Relaxed point defects in GeTeGa2 (I-42d)

Each is one defect in a periodic cell, named by the atoms that it adds and removes. Nearby atoms may have rearranged, and its site needn't be the most stable one. Unless it was free, the lattice is the bulk crystal's, which may come from another functional.

Ge in place of one Te atom (Ga64Ge33Te31, charge -2), relaxed in r2SCAN+rVV10:
128
Lattice="11.8652 11.8652 0 -11.8652 11.8652 0 0 11.8652 11.8859" pbc="T T T"
Te -2.961 2.964 0.002
Ge -5.935 5.937 -0.001
Ge -0.007 5.933 0.004
Ge 5.932 5.932 0.001
Te -8.894 8.9 0.005
Te 2.976 8.898 0
Te -8.898 14.829 0.007
Ge 0.006 17.806 0.003
Te -2.954 20.761 0.003
Ge 0 23.738 0.034
Ga -1.199 4.437 1.506
Ga -4.712 7.425 1.486
Ga 1.231 7.411 1.484
Ga -7.168 10.413 1.504
Ga -1.207 10.391 1.47
Ga 4.72 10.378 1.487
Ga 1.213 13.345 1.47
Ga 7.17 13.329 1.499
Ga -10.648 13.364 1.535
Ga -4.717 13.355 1.482
Ga -7.153 16.316 1.49
Ga -1.227 16.321 1.48
Ga 4.712 16.314 1.487
Ga -4.709 19.281 1.486
Ga 1.2 19.303 1.507
Ga -1.211 22.24 1.529
Te -2.971 5.933 2.968
Ge -5.939 8.907 2.971
Ge 0.002 8.901 2.966
Te -2.965 11.862 2.968
Te 2.962 11.863 2.97
Ge -5.937 14.828 2.98
Ge 0.006 14.838 2.966
Ge 5.944 14.834 2.969
Te -8.908 17.784 2.982
Te -2.967 17.795 2.974
Te 2.965 17.795 2.969
Ge -5.924 20.765 2.981
Ge 0.055 20.802 3.027
Te -2.958 23.735 2.987
Te 2.945 23.712 2.994
Ge -0.056 26.669 3.029
Ga -1.479 7.674 4.46
Ga -4.455 10.124 4.459
Ga 1.485 10.116 4.454
Ga -7.453 13.622 4.455
Ga -1.483 13.617 4.454
Ga 4.458 13.609 4.459
Ga -10.376 16.001 4.466
Ga 7.436 16.034 4.468
Ga -4.454 16.057 4.454
Ga 1.48 16.061 4.461
Ga -7.414 19.535 4.457
Ga -1.495 19.591 4.459
Ga 4.427 19.568 4.471
Ga -4.419 21.973 4.455
Ga 1.318 22.163 4.627
Ga -1.321 25.294 4.622
Ge -2.969 8.901 5.942
Ge 2.966 8.901 5.945
Te 0.007 11.865 5.944
Ge -2.971 14.837 5.945
Ge 2.967 14.838 5.941
Te -11.859 17.791 5.943
Te 0.004 17.806 5.944
Te 5.94 17.798 5.935
Ge 2.91 20.806 5.9
Te -5.92 23.731 5.94
Ge 0.007 23.74 5.944
Te 5.932 23.727 5.944
Ge -2.911 26.669 5.89
Te -5.926 17.796 5.952
Ge -2.932 20.826 5.989
Ge 2.929 26.645 5.997
Ga -1.558 22.41 7.26
Ga 1.574 25.042 7.267
Ga -1.747 10.384 7.431
Ga -4.192 13.346 7.427
Ga 1.752 13.354 7.433
Ga -7.698 16.298 7.416
Ga -1.741 16.326 7.425
Ga 4.198 16.318 7.431
Ga -10.123 19.276 7.426
Ga -4.162 19.307 7.416
Ga 1.761 19.315 7.435
Ga 7.678 19.277 7.432
Ga 4.149 22.237 7.426
Ga -7.67 22.254 7.424
Ga -4.135 25.225 7.421
Ga -1.748 28.145 7.43
Ge -2.963 11.87 8.92
Te -0.003 14.828 8.917
Ge -8.897 17.796 8.916
Ge -2.958 17.813 8.915
Ge 2.97 17.804 8.908
Te -5.935 20.763 8.915
Te -0.007 20.779 8.899
Te 5.93 20.759 8.91
Te 11.862 20.763 8.918
Ge -8.894 23.731 8.92
Ge -2.924 23.678 8.854
Ge 2.946 23.784 8.863
Te -5.926 26.687 8.906
Te 0.021 26.679 8.893
Te 5.933 26.696 8.917
Ge -2.957 29.654 8.905
Ga -1.474 13.078 10.414
Ga -4.442 16.58 10.398
Ga 1.491 16.583 10.404
Ga -7.419 19.023 10.398
Ga -1.456 19.037 10.385
Ga 4.453 19.016 10.4
Ga -10.387 22.521 10.417
Ga -4.428 22.536 10.377
Ga 1.503 22.516 10.359
Ga 7.414 22.502 10.403
Ga -1.49 24.945 10.352
Ga 4.437 24.932 10.381
Ga -7.41 24.961 10.403
Ga -4.448 28.44 10.398
Ga 1.463 28.429 10.384
Ga -1.487 30.876 10.401
Te -2.959 20.764 11.882
Ge -5.931 23.727 11.881
Ge 0.002 23.735 11.852
Ge 5.928 23.737 11.884
Te -2.959 26.686 11.88
Te 2.973 26.694 11.882
